Relaxed structures: P4/mmm TiAl(001) on Pnnm FeSe2(101)

9 cells of TiAl(001) on 2 of FeSe2(101), with [010] along [1-1-1]; the film is strained by +0.1% and −3.5% in the plane and +1.9% along its normal. The learned potential PET-MAD placed the film on the substrate, for up to three pairs of terminations. DFT then relaxed up to 6 Å on each side of the interface, with the rest of the substrate held and the rest of the film rigid, and the same atoms of each slab alone.

The strained slab of P4/mmm TiAl(001) alone (27 Al and 27 Ti atoms), relaxed in r2SCAN+rVV10:
54
Lattice="5.745 5.9593 0 -5.745 5.9593 0 0 0 24" pbc="T T F"
Ti -1.89 2.009 6.93
Ti -3.805 3.995 6.93
Ti 0.025 3.995 6.93
Ti -5.72 5.981 6.93
Ti -1.89 5.981 6.93
Ti 1.94 5.981 6.93
Ti -3.805 7.968 6.93
Ti 0.025 7.968 6.93
Ti -1.89 9.954 6.93
Al 0.026 2.009 8.904
Al -1.89 3.995 8.904
Al 1.941 3.995 8.904
Al -3.804 5.982 8.904
Al 0.026 5.982 8.904
Al 3.856 5.982 8.904
Al -1.889 7.968 8.904
Al 1.941 7.968 8.904
Al 0.026 9.954 8.904
Ti -1.889 2.009 10.979
Ti -3.804 3.995 10.979
Ti 0.026 3.995 10.979
Ti -5.719 5.982 10.979
Ti -1.889 5.982 10.979
Ti 1.941 5.982 10.979
Ti -3.804 7.968 10.979
Ti 0.026 7.968 10.979
Ti -1.889 9.955 10.979
Al 0.026 2.009 13.009
Al -1.889 3.996 13.009
Al 1.941 3.996 13.009
Al -3.804 5.982 13.009
Al 0.026 5.982 13.009
Al 3.856 5.982 13.009
Al -1.889 7.968 13.009
Al 1.941 7.968 13.009
Al 0.026 9.955 13.009
Ti -1.888 2.009 15.085
Ti -3.803 3.996 15.085
Ti 0.027 3.996 15.085
Ti -5.718 5.982 15.085
Ti -1.888 5.982 15.085
Ti 1.942 5.982 15.085
Ti -3.803 7.968 15.085
Ti 0.027 7.968 15.085
Ti -1.888 9.955 15.085
Al 0.025 2.011 17.057
Al -1.89 3.998 17.057
Al 1.94 3.998 17.057
Al -3.805 5.984 17.057
Al 0.025 5.984 17.057
Al 3.855 5.984 17.057
Al -1.89 7.971 17.057
Al 1.94 7.971 17.057
Al 0.025 9.957 17.057
